Relaxed point defects in Cu3AsS4 (I-42m)

Each is one defect in a periodic cell, named by the atoms that it adds and removes. Nearby atoms may have rearranged, and its site needn't be the most stable one. Unless it was free, the lattice is the bulk crystal's, which may come from another functional.

P in place of one S atom (As6Cu18PS23, charge +1), relaxed in r2SCAN:
48
Lattice="2.6293 -7.888 -5.2417 2.6293 7.888 -5.2417 7.888 -2.6293 5.2417" pbc="T T T"
Cu 5.235 -2.619 -7.865
Cu 7.864 0.013 -7.862
Cu 5.251 2.617 -7.868
S 3.975 -3.955 -6.546
S 6.551 -1.299 -6.542
S 3.955 1.288 -6.537
Cu 2.649 -7.843 -5.259
As 5.218 -5.302 -5.182
Cu 2.634 -2.629 -5.24
Cu 7.904 -2.637 -5.235
As 5.265 0.009 -5.211
As 10.537 -0.004 -5.224
Cu 2.637 2.638 -5.229
P 3.882 -6.615 -3.874
S 6.578 -3.94 -3.927
S 11.829 -3.936 -3.943
S 3.949 -1.279 -3.911
S 9.216 -1.29 -3.919
S 6.57 1.335 -3.913
S 3.954 3.994 -3.931
Cu 7.882 -5.249 -2.618
Cu 5.268 -2.633 -2.638
Cu 10.524 -2.637 -2.627
Cu 2.619 0.027 -2.624
Cu 7.872 0.004 -2.623
Cu 5.248 2.649 -2.624
S 9.174 -9.175 -1.344
S 6.607 -6.606 -1.314
S 3.902 -3.904 -1.338
S 9.188 -3.919 -1.317
S 1.326 -1.321 -1.331
S 6.59 -1.337 -1.319
S 9.19 1.343 -1.324
S 3.924 1.359 -1.32
S 6.611 3.927 -1.319
Cu 5.251 -5.246 -0.039
As 2.625 -2.605 -0.002
As 7.906 -2.609 0
Cu 5.244 -0.004 -0.013
As 7.893 2.625 0.011
S 9.23 -6.555 1.346
S 6.575 -3.924 1.298
S 3.938 -1.276 1.345
S 9.188 -1.293 1.341
S 6.568 1.337 1.311
Cu 7.894 -5.246 2.593
Cu 5.255 -2.618 2.584
Cu 7.883 0.029 2.633

Ge in place of one As atom (As15Cu48GeS64, charge -1), relaxed in r2SCAN:
128
Lattice="0 -10.5173 -10.4833 -10.5173 0 -10.4833 10.5173 0 -10.4833" pbc="T T T"
Cu 2.619 -10.51 -28.819
Cu 0 -7.893 -28.818
S -1.286 -9.229 -27.508
As 5.256 -10.516 -26.205
Cu -2.62 -7.896 -26.219
As 0.004 -5.263 -26.206
S -3.965 -9.221 -24.884
S 1.295 -9.222 -24.894
S -1.297 -6.548 -24.885
Cu -2.623 -10.514 -23.593
Cu -5.252 -7.885 -23.586
Cu -0.004 -7.891 -23.593
Cu 5.253 -7.884 -23.586
Cu -2.629 -5.256 -23.583
Cu 2.63 -5.265 -23.585
S -6.588 -9.181 -22.286
S -1.33 -9.187 -22.298
S 3.928 -9.185 -22.279
S -3.922 -6.593 -22.276
S 1.333 -6.595 -22.28
S -1.33 -3.925 -22.284
As -7.888 -7.891 -20.962
As -2.62 -7.896 -20.968
As 2.637 -7.883 -20.968
As 7.888 -7.884 -20.96
Cu 0.005 -5.26 -20.99
As -2.621 -2.626 -20.96
As 2.636 -2.633 -20.959
S 1.334 -9.178 -19.655
S -9.186 -9.178 -19.634
S -3.929 -9.179 -19.645
S 6.597 -9.183 -19.647
S -6.593 -6.587 -19.65
S -1.334 -6.59 -19.647
S 3.928 -6.586 -19.641
S -3.926 -3.922 -19.648
S 1.327 -3.916 -19.649
S -1.334 -1.33 -19.634
Cu 2.629 -10.509 -18.346
Cu -5.267 -7.888 -18.344
Cu 0 -7.889 -18.344
Cu 5.264 -7.888 -18.342
Cu -2.632 -5.261 -18.345
Cu 7.887 -5.266 -18.344
Cu 2.626 -5.248 -18.345
Cu -0.011 -2.623 -18.333
Cu 5.245 -2.629 -18.342
Cu -2.622 -0.001 -18.334
S -6.555 -9.221 -17.042
S -1.299 -9.223 -17.041
S 3.964 -9.221 -17.039
S -9.219 -6.553 -17.044
S -3.966 -6.555 -17.041
S 1.297 -6.555 -17.042
S 6.564 -6.564 -17.03
S -6.554 -3.965 -17.038
S -1.3 -3.967 -17.044
S 3.953 -3.956 -17.03
S -3.964 -1.298 -17.046
S 1.287 -1.29 -17.026
Cu -7.895 -7.897 -15.75
Cu -2.618 -2.619 -15.755
Cu -2.629 -7.887 -15.745
Cu 2.632 -7.886 -15.747
As -5.256 -5.259 -15.718
As 0 -5.255 -15.723
As 5.26 -5.258 -15.734
Cu 2.623 -2.621 -15.735
As -5.253 -0.003 -15.722
Ge 0.003 -0.001 -15.712
S -3.965 -9.216 -14.403
S 1.296 -9.219 -14.403
S -6.559 -6.555 -14.415
S -1.3 -6.55 -14.404
S 3.966 -6.549 -14.407
S -9.219 -3.962 -14.404
S -3.958 -3.956 -14.415
S 1.294 -3.963 -14.401
S 6.552 -3.964 -14.405
S -6.555 -1.295 -14.404
S -1.292 -1.293 -14.414
S 3.965 -1.292 -14.4
Cu -2.63 -10.508 -13.099
Cu -0.002 -7.884 -13.1
Cu 2.631 -5.254 -13.102
Cu -2.631 -5.247 -13.101
Cu -10.509 -2.627 -13.101
Cu -5.249 -2.628 -13.104
Cu 0.007 -2.623 -13.107
Cu 5.263 -2.628 -13.102
Cu -7.887 -0.001 -13.098
Cu 2.626 -0.002 -13.105
S -1.33 -9.183 -11.79
S -3.926 -6.588 -11.802
S 1.337 -6.59 -11.799
S -6.588 -3.926 -11.805
S -1.329 -3.923 -11.797
S 3.928 -3.924 -11.796
S -9.181 -1.333 -11.788
S -3.922 -1.332 -11.796
S 1.333 -1.332 -11.809
S 6.595 -1.334 -11.798
Cu -5.255 -5.258 -10.505
Cu 0.006 -5.257 -10.508
Cu 5.264 -5.259 -10.505
As -2.632 -2.635 -10.484
As 2.628 -2.624 -10.484
Cu -5.256 0 -10.508
Cu 0.002 0 -10.516
Cu 5.268 0 -10.505
S -1.33 -6.592 -9.167
S -3.93 -3.925 -9.156
S 1.332 -3.92 -9.163
S -6.597 -1.327 -9.167
S -1.338 -1.332 -9.172
S 3.927 -1.33 -9.163
Cu 2.628 -5.255 -7.862
Cu -0.011 -2.629 -7.861
Cu 5.255 -2.63 -7.861
Cu -2.633 -0.004 -7.863
S -1.298 -3.965 -6.556
S -3.965 -1.299 -6.557
S 1.296 -1.296 -6.56
Cu -2.63 -2.632 -5.263
Cu 2.63 -2.629 -5.262
As 0.001 0 -5.239
S -1.297 -1.293 -3.92
Cu 0.005 0 -0.004

Ni in place of one Cu atom (As6Cu17NiS24, charge +1, atomic moments summing to 1.8 μB), loosely relaxed in r2SCAN:
48
Lattice="2.6293 -7.888 -5.2417 2.6293 7.888 -5.2417 7.888 -2.6293 5.2417" pbc="T T T"
Cu 5.239 -2.628 -7.865
S 6.549 -1.298 -6.556
S 3.995 1.323 -6.638
S 3.966 -3.976 -6.546
As 10.519 -0.029 -5.254
Cu 2.666 2.597 -5.259
As 5.263 -5.27 -5.245
Cu 2.614 -2.662 -5.204
Cu 7.896 -2.639 -5.246
As 5.278 -0.001 -5.243
Cu 7.898 2.616 -5.236
As 5.251 5.279 -5.22
S 3.877 -6.561 -3.915
S 6.557 -3.963 -3.929
S 11.798 -3.97 -3.92
S 3.964 -1.279 -3.935
S 9.211 -1.3 -3.936
S 6.559 1.301 -3.909
S 3.951 3.974 -3.928
Cu 5.22 -7.852 -2.64
Cu 7.876 -5.263 -2.637
Ni 2.677 -5.187 -2.614
Cu 5.274 -2.638 -2.627
Cu 10.512 -2.629 -2.609
Cu 2.626 -0.004 -2.628
Cu 7.886 -0.002 -2.625
Cu 5.257 2.625 -2.629
S 9.176 -9.196 -1.343
S 6.601 -6.606 -1.311
S 3.94 -3.914 -1.302
S 9.193 -3.947 -1.315
S 1.335 -1.334 -1.309
S 6.605 -1.349 -1.309
S 3.915 1.331 -1.312
S 9.184 1.333 -1.317
S 6.596 3.914 -1.323
As 7.912 -2.637 -0.003
Cu 5.258 -0.008 0.002
As 7.891 2.615 -0.009
Cu 10.488 5.232 0.003
S 6.599 -3.921 1.313
S 3.91 -1.296 1.341
S 9.206 -1.326 1.31
S 6.596 1.332 1.307
S 9.205 -6.611 1.37
Cu 7.899 -5.256 2.609
Cu 5.237 -2.625 2.59
Cu 7.902 -0.002 2.614

Ni in place of one Cu atom (As6Cu17NiS24, charge -1), loosely relaxed in r2SCAN:
48
Lattice="2.6293 -7.888 -5.2417 2.6293 7.888 -5.2417 7.888 -2.6293 5.2417" pbc="T T T"
Cu 5.262 -0.012 -10.435
Cu 5.227 -2.635 -7.886
Ni 5.208 2.66 -7.799
S 6.558 -1.319 -6.583
S 4.001 1.362 -6.554
S 3.975 -3.959 -6.514
As 5.276 -5.302 -5.233
Cu 2.609 -2.602 -5.198
Cu 7.882 -2.618 -5.248
As 5.254 -0.041 -5.228
Cu 7.902 2.62 -5.235
S 3.781 -6.467 -3.859
S 6.557 -3.936 -3.93
S 11.788 -3.942 -3.907
S 3.943 -1.318 -3.865
S 9.208 -1.311 -3.933
S 6.555 1.295 -3.929
S 3.961 3.988 -3.938
Cu 5.165 -7.835 -2.704
Cu 7.863 -5.234 -2.621
Cu 5.237 -2.671 -2.572
Cu 10.556 -2.594 -2.565
Cu 2.61 0.027 -2.612
Cu 7.857 -0.038 -2.635
Cu 5.295 2.656 -2.636
Cu 7.862 5.304 -2.589
S 6.522 -6.573 -1.377
S 3.988 1.317 -1.36
S 9.189 1.319 -1.361
S 9.161 -9.147 -1.277
S 3.859 -3.978 -1.313
S 9.201 -3.931 -1.324
S 6.585 -1.362 -1.291
S 1.289 -1.304 -1.311
S 6.605 3.92 -1.299
As 7.858 -7.825 0.01
As 2.635 -2.585 0.001
As 7.902 -2.637 0.024
Cu 5.262 0.008 0.019
Cu 10.498 0.018 -0.001
As 7.905 2.604 0.001
S 6.534 -3.902 1.333
S 9.194 -1.296 1.34
S 6.577 1.345 1.331
S 9.3 -6.596 1.401
S 3.934 -1.267 1.37
Cu 7.896 -5.253 2.549
Cu 7.896 0.023 2.653

Ni in place of one Cu atom (As6Cu17NiS24, atomic moments summing to 1 μB), relaxed in r2SCAN:
48
Lattice="2.6293 -7.888 -5.2417 2.6293 7.888 -5.2417 7.888 -2.6293 5.2417" pbc="T T T"
Cu 5.245 -2.619 -7.872
Ni 5.231 2.633 -7.863
S 3.985 -3.971 -6.554
S 3.985 1.317 -6.594
S 6.534 -1.286 -6.543
Cu 7.896 -2.63 -5.254
As 5.273 -5.273 -5.245
Cu 2.631 -2.631 -5.224
Cu 13.137 -2.639 -5.227
As 5.253 0.001 -5.218
Cu 2.634 2.613 -5.248
As 5.271 5.255 -5.23
S 3.84 -6.51 -3.891
S 6.569 -3.952 -3.942
S 11.804 -3.961 -3.918
S 3.976 -1.324 -3.904
S 9.207 -1.298 -3.944
S 6.581 1.28 -3.921
S 3.951 3.98 -3.93
Cu 5.192 -7.847 -2.663
Cu 5.281 2.628 -2.656
Cu 7.877 -5.256 -2.639
Cu 5.262 -2.674 -2.594
Cu 10.53 -2.618 -2.609
Cu 2.633 -0.004 -2.639
Cu 7.883 -0.03 -2.611
S 3.886 -3.971 -1.356
S 9.171 -9.178 -1.33
S 6.575 -6.597 -1.342
S 9.193 -3.939 -1.322
S 6.604 -1.372 -1.298
S 1.343 -1.324 -1.289
S 3.947 1.328 -1.346
S 9.181 1.333 -1.324
S 6.6 3.914 -1.333
As 7.893 -7.882 -0.004
Cu 5.266 -5.259 -0.015
As 7.909 -2.65 0.009
Cu 5.261 -0.004 -0.004
As 7.891 2.627 -0.004
S 6.587 -3.942 1.323
S 3.915 -1.277 1.348
S 9.192 -1.326 1.322
S 6.597 1.334 1.308
S 9.28 -6.598 1.375
Cu 7.928 -5.271 2.604
Cu 5.243 -2.614 2.597
Cu 7.905 0.006 2.625

Ni in place of one Cu atom (As6Cu17NiS24, charge +2, atomic moments summing to 0.9 μB), loosely relaxed in r2SCAN:
48
Lattice="2.6293 -7.888 -5.2417 2.6293 7.888 -5.2417 7.888 -2.6293 5.2417" pbc="T T T"
Cu 5.237 -2.629 -7.874
S 3.963 -3.973 -6.55
S 6.548 -1.296 -6.561
S 3.997 1.329 -6.634
Cu 7.885 -2.645 -5.255
Cu 2.649 2.601 -5.277
As 5.256 -5.266 -5.241
As 5.276 0.004 -5.245
As 10.521 -0.026 -5.248
Cu 7.888 2.617 -5.248
As 5.247 5.281 -5.219
S 3.872 -6.568 -3.92
S 6.558 -3.953 -3.922
S 11.806 -3.959 -3.918
S 3.951 -1.278 -3.944
S 9.203 -1.307 -3.941
S 6.562 1.317 -3.908
S 3.939 3.969 -3.935
Cu 5.222 -7.85 -2.643
Cu 7.876 -5.263 -2.644
Ni 2.687 -5.187 -2.615
Cu 5.262 -2.631 -2.642
Cu 10.515 -2.622 -2.622
Cu 2.622 -0.001 -2.637
Cu 7.881 0 -2.642
Cu 5.247 2.63 -2.64
S 9.172 -9.194 -1.347
S 6.602 -6.6 -1.313
S 3.938 -3.903 -1.304
S 9.193 -3.939 -1.32
S 1.333 -1.332 -1.318
S 6.6 -1.341 -1.319
S 3.911 1.337 -1.318
S 9.178 1.335 -1.327
S 6.593 3.917 -1.328
Cu 10.496 -5.295 0.024
As 7.904 -2.63 -0.006
Cu 5.249 -0.011 -0.012
As 7.888 2.619 -0.009
Cu 10.48 5.233 -0.01
S 6.594 -3.927 1.305
S 3.915 -1.29 1.343
S 9.209 -1.313 1.311
S 6.584 1.329 1.3
S 9.217 -6.603 1.378
Cu 7.895 -5.257 2.603
Cu 5.236 -2.631 2.58
Cu 7.892 -0.002 2.602
